Relaxed structures: Ia-3 Y2O3(110) on P21/m HfS3(001)

1 cell of Y2O3(110) on 4 of HfS3(001), with [1-11] along [1-20]; the film is strained by −3.7% and −4.0% in the plane and +3.7% along its normal. The learned potential PET-MAD placed the film on the substrate, for up to three pairs of terminations. DFT then relaxed up to 6 Å on each side of the interface, with the rest of the substrate held and the rest of the film rigid, and the same atoms of each slab alone.

The interface (24 Hf, 60 O, 72 S and 40 Y atoms), relaxed in r2SCAN+rVV10:
196
Lattice="7.1818 5.0957 0 -7.1818 5.0957 0 0 0 57.6" pbc="T T F"
S -2.698 1.917 6.739
S 0.893 1.917 6.739
S -6.282 4.937 6.729
S -2.692 4.937 6.729
S 0.899 4.937 6.729
S 4.49 4.937 6.729
S -2.698 7.013 6.739
S 0.893 7.013 6.739
Hf -0.899 0.877 8.288
Hf -4.49 5.973 8.288
Hf -0.899 5.973 8.288
Hf 2.691 5.973 8.288
S -4.49 3.425 9.189
S -0.899 3.425 9.189
S 2.692 3.425 9.189
S -0.899 8.521 9.189
S 0.897 0.874 10.136
S -2.694 5.97 10.136
S 0.897 5.97 10.136
S 4.487 5.97 10.136
Hf -2.693 3.424 11.034
Hf 0.898 3.424 11.034
Hf 4.489 3.424 11.034
Hf 0.898 8.519 11.034
S -0.898 2.38 12.579
S 2.693 2.38 12.579
S -4.489 4.452 12.595
S -0.898 4.452 12.595
S 2.693 4.452 12.595
S -0.898 7.475 12.579
S 2.693 7.475 12.579
S -0.898 9.548 12.595
S 0.898 1.025 15.637
S -2.693 6.12 15.637
S 0.898 6.12 15.637
S 4.489 6.121 15.637
S -2.693 3.098 15.652
S 0.898 3.098 15.652
S -2.693 8.193 15.652
S 0.898 8.193 15.652
Hf -0.898 2.054 17.198
Hf 2.693 2.054 17.198
Hf -0.898 7.149 17.198
Hf 2.693 7.149 17.198
S -4.489 4.603 18.099
S -0.898 4.603 18.099
S 2.693 4.603 18.099
S 6.284 4.603 18.099
S -2.693 2.053 19.051
S 0.898 2.053 19.051
S -2.693 7.149 19.051
S 0.898 7.149 19.051
Hf -6.284 4.602 19.952
Hf -2.693 4.602 19.952
Hf 0.898 4.602 19.952
Hf 4.489 4.602 19.952
S -4.489 3.558 21.498
S -0.898 3.558 21.498
S 2.693 3.558 21.498
S -4.489 5.631 21.513
S -0.898 5.631 21.513
S 2.693 5.631 21.513
S 6.284 5.631 21.513
S -0.898 8.654 21.498
S -2.693 2.203 24.556
S 0.898 2.203 24.556
S -2.693 4.276 24.571
S 0.898 4.276 24.571
S 4.489 4.276 24.571
S -2.693 7.299 24.556
S 0.898 7.299 24.556
S 0.898 9.372 24.571
Hf -4.489 3.232 26.116
Hf -0.898 3.232 26.116
Hf 2.693 3.232 26.116
Hf -0.898 8.328 26.116
S -0.903 0.687 27.023
S -4.485 5.779 27.015
S -0.896 5.789 27.016
S 2.692 5.779 27.023
S -2.694 3.236 27.971
S 0.9 3.241 27.97
S 4.49 3.238 27.977
S 0.895 8.336 27.973
Hf 0.906 0.703 28.862
Hf -2.684 5.791 28.879
Hf 0.888 5.787 28.882
Hf 4.479 5.777 28.875
S -0.909 1.744 30.396
S -0.892 4.741 30.403
S -4.51 4.791 30.439
S -0.896 6.81 30.443
S -4.485 6.859 30.375
S 2.691 6.862 30.376
S 2.701 4.79 30.503
S 6.296 4.765 30.468
O -2.854 7.67 33.016
O 0.983 1.858 33.089
Y -4.201 3.418 33.076
O -2.434 4.679 33.096
Y -0.866 3.126 33.25
O 1.058 7.582 33.268
Y -0.901 8.389 33.312
O 0.597 4.667 33.428
O 4.393 6.991 33.379
Y 2.446 3.493 33.516
Y -2.859 6.043 34.739
O 6.33 4.793 34.806
O -4.613 4.527 34.902
Y 0.926 6.091 35.027
Y 0.922 0.99 35.12
O 2.862 5.047 35.069
O -1.029 7.161 35.139
O 2.67 2.31 35.415
O -0.731 2.52 35.374
Y 4.687 6.144 35.423
Y -0.669 8.634 36.8
O 0.704 4.723 36.886
O -2.56 5.213 36.887
O 1.226 7.429 36.925
Y 2.7 3.841 37.054
Y -4.463 3.933 37.071
O -2.98 2.338 37.188
O 4.718 4.695 37.225
O -6.383 5.172 37.21
Y -1.079 3.573 37.329
O 2.748 2.32 38.67
Y 0.729 6.16 38.715
O -1.025 7.639 38.756
O -0.727 2.045 38.933
Y -2.67 6.106 38.993
Y 4.513 6.104 38.993
O 2.568 5.07 39.055
O -4.314 4.571 39.229
Y 1.114 0.955 39.27
O -0.908 4.794 39.315
Y 2.912 3.561 40.654
O -2.878 2.4 40.777
O 4.817 4.777 40.811
O 1.032 7.023 40.792
Y -0.878 3.276 40.934
Y -0.875 8.275 40.932
O 1.126 2.406 41.091
O -6.569 4.78 41.055
O -2.783 7.025 41.075
Y -4.663 3.561 41.213
O 2.567 4.57 42.639
O -0.845 4.797 42.551
Y 4.323 6.045 42.596
O -4.317 5.073 42.81
Y 0.921 1.013 42.874
O -1.024 2.044 42.94
Y 0.923 6.105 42.874
O -0.723 7.639 43.109
Y -2.477 6.165 43.151
O 2.689 7.414 43.195
Y -0.675 3.557 44.535
O 1.23 2.336 44.694
O -6.466 4.711 44.656
O 4.626 5.184 44.672
Y -4.462 3.841 44.812
Y 2.718 3.935 44.816
O -2.973 7.43 44.937
O -2.46 4.713 44.971
O 0.812 5.189 44.956
Y -1.07 8.648 45.093
O 2.741 7.402 46.412
Y 0.726 1.074 46.487
O -1.02 2.55 46.521
Y -2.675 6.122 46.748
Y 4.518 6.095 46.74
O -0.727 7.136 46.697
O -4.617 5.076 46.803
O 2.873 4.556 47.013
Y 1.123 6.039 47.002
O 6.28 4.782 47.09
Y -4.266 3.595 48.41
O -2.36 4.784 48.527
O 1.039 1.949 48.564
O -2.893 7.493 48.569
Y -0.858 3.213 48.711
O 4.405 7.02 48.805
O 1.121 7.506 48.822
Y -0.902 8.368 48.763
O 0.655 4.81 48.853
Y 2.557 3.601 49.143
O -4.64 4.573 50.329
O 6.283 4.838 50.267
Y -2.921 6.064 50.314
Y 0.951 1.016 50.546
Y 0.932 6.187 50.472
O 2.852 5.237 50.709
O -1.01 6.913 50.719
O -0.773 2.536 50.828
Y 4.784 6.194 50.75
O 2.661 2.265 50.884

The strained slab of Ia-3 Y2O3(110) alone (60 O and 40 Y atoms), relaxed in r2SCAN+rVV10:
100
Lattice="7.1818 5.0957 0 -7.1818 5.0957 0 0 0 32" pbc="T T F"
O 0.95 1.873 7.143
Y -4.205 3.463 7.107
O -2.444 4.701 7.121
O -2.86 7.71 7.067
Y -0.874 3.155 7.321
O 1.053 7.62 7.27
O 4.368 7.036 7.443
Y -0.912 8.402 7.378
O 0.593 4.677 7.511
Y 2.43 3.487 7.575
Y -2.855 6.056 8.773
O -4.611 4.534 8.942
O 6.32 4.809 8.865
O 2.865 5.054 9.121
Y 0.944 6.119 9.065
Y 0.914 1.002 9.168
O -1.023 7.178 9.181
O -0.737 2.535 9.431
O 2.666 2.314 9.466
Y 4.677 6.165 9.477
O 0.704 4.747 10.932
O -2.561 5.233 10.932
Y -0.671 8.65 10.855
O 1.227 7.45 10.976
Y 2.697 3.857 11.104
Y -4.462 3.954 11.121
O -2.982 2.357 11.243
O 4.715 4.712 11.278
O -6.385 5.187 11.261
Y -1.078 3.594 11.381
O 2.748 2.338 12.721
Y 0.729 6.178 12.767
O -1.025 7.657 12.807
O -0.727 2.062 12.984
Y -2.67 6.124 13.044
Y 4.513 6.121 13.044
O 2.568 5.088 13.107
Y 1.113 0.973 13.322
O -4.314 4.588 13.28
O -0.908 4.812 13.366
Y 2.912 3.579 14.706
O -2.878 2.418 14.828
O 1.031 7.04 14.843
O 4.817 4.795 14.863
Y -0.878 3.293 14.985
Y -0.876 8.293 14.983
O 1.125 2.424 15.142
O -6.569 4.797 15.107
O -2.783 7.043 15.127
Y -4.663 3.579 15.264
O -0.845 4.814 16.603
Y 4.323 6.062 16.647
O 2.567 4.588 16.691
Y 0.921 1.031 16.925
O -4.317 5.09 16.862
Y 0.923 6.122 16.925
O -1.025 2.062 16.991
Y -2.477 6.182 17.202
O 2.689 7.431 17.246
O -0.723 7.657 17.16
Y -0.675 3.575 18.587
O 1.23 2.353 18.745
O -6.466 4.729 18.707
O 4.625 5.201 18.724
Y -4.462 3.859 18.863
Y 2.718 3.953 18.867
O -2.46 4.731 19.022
O 0.812 5.207 19.007
O -2.974 7.448 18.988
Y -1.07 8.665 19.144
Y 0.726 1.092 20.538
O 2.74 7.42 20.464
O -1.02 2.568 20.572
O -0.727 7.154 20.748
Y -2.676 6.14 20.799
Y 4.517 6.113 20.791
O -4.617 5.094 20.854
O 2.872 4.574 21.064
O 6.279 4.8 21.141
Y 1.123 6.057 21.053
Y -4.266 3.613 22.461
O 1.039 1.967 22.615
O -2.36 4.802 22.578
O -2.894 7.511 22.62
Y -0.858 3.23 22.762
Y -0.902 8.386 22.814
O 0.655 4.828 22.904
O 4.405 7.038 22.856
O 1.121 7.524 22.873
Y 2.556 3.619 23.194
O 6.283 4.856 24.318
O -4.641 4.591 24.38
Y -2.921 6.081 24.365
Y 0.932 6.205 24.523
Y 0.951 1.034 24.598
O 2.852 5.255 24.76
Y 4.783 6.212 24.802
O -1.01 6.931 24.771
O 2.661 2.283 24.935
O -0.773 2.554 24.88

The interface (24 Hf, 60 O, 72 S and 40 Y atoms), relaxed in r2SCAN+rVV10:
196
Lattice="7.1818 5.0957 0 -7.1818 5.0957 0 0 0 57.6" pbc="T T F"
S -2.698 1.917 6.776
S 0.893 1.917 6.776
S -6.282 4.937 6.766
S -2.692 4.937 6.766
S 0.899 4.937 6.766
S 4.49 4.937 6.766
S -2.698 7.013 6.776
S 0.893 7.013 6.776
Hf -0.899 0.877 8.325
Hf -4.49 5.973 8.325
Hf -0.899 5.973 8.325
Hf 2.691 5.973 8.325
S -4.49 3.425 9.226
S -0.899 3.425 9.226
S 2.692 3.425 9.226
S -0.899 8.521 9.226
S 0.897 0.874 10.173
S -2.694 5.97 10.173
S 0.897 5.97 10.173
S 4.487 5.97 10.173
Hf -2.693 3.424 11.07
Hf 0.898 3.424 11.07
Hf 4.489 3.424 11.07
Hf 0.898 8.519 11.07
S -0.898 2.38 12.616
S 2.693 2.38 12.616
S -4.489 4.452 12.631
S -0.898 4.452 12.631
S 2.693 4.452 12.631
S -0.898 7.475 12.616
S 2.693 7.475 12.616
S -0.898 9.548 12.631
S 0.898 1.025 15.674
S -2.693 3.098 15.689
S 0.898 3.098 15.689
S -2.693 6.12 15.674
S 0.898 6.12 15.674
S 4.489 6.121 15.674
S -2.693 8.193 15.689
S 0.898 8.193 15.689
Hf -0.898 2.054 17.234
Hf 2.693 2.054 17.234
Hf -0.898 7.149 17.234
Hf 2.693 7.149 17.234
S -4.489 4.603 18.136
S -0.898 4.603 18.136
S 2.693 4.603 18.136
S 6.284 4.603 18.136
S -2.693 2.053 19.088
S 0.898 2.053 19.088
S -2.693 7.149 19.088
S 0.898 7.149 19.088
Hf -6.284 4.602 19.989
Hf -2.693 4.602 19.989
Hf 0.898 4.602 19.989
Hf 4.489 4.602 19.989
S -4.489 3.558 21.534
S -0.898 3.558 21.534
S 2.693 3.558 21.534
S -4.489 5.631 21.55
S -0.898 5.631 21.55
S 2.693 5.631 21.55
S 6.284 5.631 21.55
S -0.898 8.654 21.534
S -2.693 2.203 24.592
S 0.898 2.203 24.592
S -2.693 4.276 24.608
S 0.898 4.276 24.608
S 4.489 4.276 24.608
S -2.693 7.299 24.592
S 0.898 7.299 24.592
S 0.898 9.372 24.608
Hf -4.489 3.232 26.153
Hf -0.898 3.232 26.153
Hf 2.693 3.232 26.153
Hf -0.898 8.328 26.153
S -0.897 0.685 27.049
S -4.487 5.785 27.052
S -0.896 5.781 27.062
S 2.693 5.778 27.057
S -2.692 3.227 28.005
S 0.902 3.233 28.009
S 4.488 3.226 28.012
S 0.896 8.328 28.007
Hf 0.897 0.683 28.913
Hf -2.704 5.776 28.911
Hf 0.904 5.792 28.906
Hf 4.502 5.761 28.909
S -4.488 4.708 30.396
S -0.872 4.723 30.433
S 6.285 4.725 30.435
S -0.906 1.7 30.45
S 2.674 4.731 30.471
S -4.478 6.773 30.509
S -0.908 6.798 30.512
S 2.706 6.807 30.472
O 0.951 9.469 32.955
Y -1.171 3.228 33.117
O 4.624 3.929 33.147
O -2.832 4.656 33.059
O 0.738 2.242 33.217
Y 2.664 8.202 33.321
Y 2.669 3.201 33.371
O 1.069 6.673 33.531
Y -0.654 8.158 33.549
O 4.515 6.955 33.604
Y -6.124 5.7 34.739
O 2.484 4.519 35.031
O -4.229 6.922 35.005
O -0.809 4.052 35.069
Y 4.51 5.375 35.104
Y -2.723 5.327 35.168
O -4.62 4.058 35.309
O -1.212 6.895 35.332
O -0.68 9.595 35.287
Y 0.686 5.696 35.459
O 4.511 6.892 36.767
O 0.733 1.57 36.85
Y 2.485 3.052 36.853
Y -0.91 3.108 37.119
O 1.044 7.184 37.058
Y -0.896 8.233 37.114
O 4.334 4.151 37.159
O -2.556 4.656 37.345
Y -4.3 3.18 37.378
O 0.866 4.415 37.443
Y 4.676 5.666 38.767
O 2.795 2.197 38.904
O -1.115 6.821 38.888
O -0.601 9.541 38.926
Y 0.888 0.949 39.047
Y 0.89 5.95 39.044
O -1.019 2.203 39.188
O -4.804 4.444 39.169
O 2.891 6.823 39.203
Y -2.901 5.662 39.325
O 0.917 4.43 40.663
O 4.326 4.653 40.749
Y -1.101 8.27 40.709
O -2.557 4.154 40.926
Y 2.682 3.12 40.986
O 0.737 7.18 41.049
Y 2.682 8.213 40.987
O 1.038 1.585 41.223
Y -0.717 3.064 41.264
O -2.739 6.904 41.308
Y 1.081 5.671 42.648
O -4.709 4.51 42.77
O 2.986 6.887 42.805
O -0.799 9.132 42.786
Y 4.476 5.289 42.925
Y -2.708 5.385 42.927
O -1.218 1.794 43.049
O 2.568 4.039 43.069
O -0.705 4.516 43.084
Y 0.689 0.575 43.206
O -2.675 6.906 44.545
O 0.737 6.68 44.633
Y 2.492 8.154 44.59
O 1.035 2.087 44.804
Y -0.909 3.123 44.868
O -2.855 4.154 44.933
Y -0.907 8.214 44.867
Y 2.874 3.179 45.144
O 4.628 4.653 45.102
O 0.858 9.523 45.188
Y -2.503 5.687 46.533
O -1.109 1.71 46.629
O 2.804 7.279 46.648
O -0.596 4.451 46.666
Y 0.904 0.849 46.81
Y 0.885 6.048 46.793
O 2.378 4.445 46.935
O -4.288 6.838 46.976
O -1.016 7.326 46.98
Y 4.279 5.648 47.056
Y -1.071 3.167 48.438
O -2.838 4.637 48.484
O 0.93 9.501 48.45
O 4.626 4.174 48.725
Y 2.69 8.194 48.749
O 0.738 2.049 48.796
Y 2.664 3.109 48.847
O 1.035 6.62 48.977
O 4.468 6.906 49.042
Y -0.728 8.144 49.146
Y -6.014 5.575 50.347
O -4.175 6.771 50.405
O -0.772 4.021 50.471
Y 4.511 5.405 50.534
O 2.55 4.604 50.643
Y -2.705 5.25 50.598
O -4.528 3.963 50.77
O 6.454 4.705 50.849
Y 0.622 5.544 50.816
O -1.129 6.794 50.804

The strained slab of Ia-3 Y2O3(110) alone (60 O and 40 Y atoms), relaxed in r2SCAN+rVV10:
100
Lattice="7.1818 5.0957 0 -7.1818 5.0957 0 0 0 32" pbc="T T F"
O -2.807 4.621 7.126
O 0.962 9.45 7.058
O 0.758 2.246 7.246
Y -1.168 3.195 7.208
O 4.628 3.901 7.23
Y 2.666 8.201 7.41
Y 2.684 3.185 7.478
O 1.077 6.665 7.621
Y -0.643 8.159 7.643
O 4.52 6.939 7.703
Y -6.123 5.693 8.804
O -0.802 4.021 9.146
O 2.489 4.501 9.126
O -4.226 6.904 9.093
Y -2.713 5.308 9.241
Y 4.513 5.361 9.198
O -4.611 4.049 9.389
O -1.208 6.878 9.424
O -0.674 9.587 9.377
Y 0.69 5.684 9.544
O 0.737 1.557 10.936
Y 2.488 3.035 10.947
O 4.515 6.879 10.858
O 1.051 7.171 11.144
Y -0.905 3.093 11.21
O 4.339 4.135 11.249
Y -0.891 8.219 11.204
O -2.55 4.646 11.425
Y -4.295 3.169 11.464
O 0.869 4.402 11.531
Y 4.682 5.652 12.856
O 2.801 2.183 12.993
O -1.109 6.807 12.977
O -0.595 9.527 13.015
Y 0.894 0.935 13.136
Y 0.896 5.936 13.133
O -1.013 2.189 13.276
O -4.798 4.43 13.257
O 2.897 6.809 13.291
Y -2.895 5.647 13.413
O 0.923 4.416 14.752
O 4.332 4.638 14.838
Y -1.095 8.256 14.797
O -2.551 4.14 15.015
Y 2.688 3.105 15.075
O 0.743 7.165 15.137
Y 2.688 8.199 15.075
O 1.044 1.57 15.311
Y -0.711 3.05 15.352
O -2.733 6.89 15.396
Y 1.087 5.657 16.736
O -4.703 4.495 16.859
O 2.992 6.873 16.893
O -0.793 9.118 16.874
Y 4.482 5.274 17.014
Y -2.702 5.371 17.016
O -1.212 1.779 17.137
O 2.574 4.024 17.157
O -0.699 4.501 17.173
Y 0.695 0.56 17.294
O -2.669 6.892 18.633
O 0.743 6.666 18.721
Y 2.498 8.14 18.678
O 1.041 2.072 18.892
Y -0.903 3.109 18.956
O -2.849 4.14 19.022
Y -0.901 8.2 18.956
Y 2.88 3.164 19.233
O 4.635 4.639 19.191
O 0.864 9.509 19.277
Y -2.497 5.672 20.621
O -1.103 1.696 20.718
O 2.81 7.264 20.737
O -0.59 4.436 20.754
Y 0.91 0.834 20.899
Y 0.891 6.034 20.882
O 2.384 4.431 21.024
Y 4.285 5.634 21.145
O -4.282 6.824 21.064
O -1.01 7.311 21.069
Y -1.065 3.153 22.527
O 0.936 9.487 22.539
O -2.833 4.622 22.573
O 4.632 4.16 22.814
Y 2.696 8.18 22.837
O 0.744 2.035 22.885
Y 2.671 3.095 22.936
O 1.041 6.606 23.065
O 4.474 6.892 23.131
Y -0.722 8.13 23.234
Y -6.008 5.561 24.436
O -4.169 6.757 24.494
O -0.766 4.007 24.559
Y 4.517 5.39 24.622
O 2.556 4.59 24.731
Y -2.699 5.236 24.687
O -4.522 3.948 24.858
O 6.46 4.69 24.938
Y 0.628 5.53 24.904
O -1.123 6.78 24.892
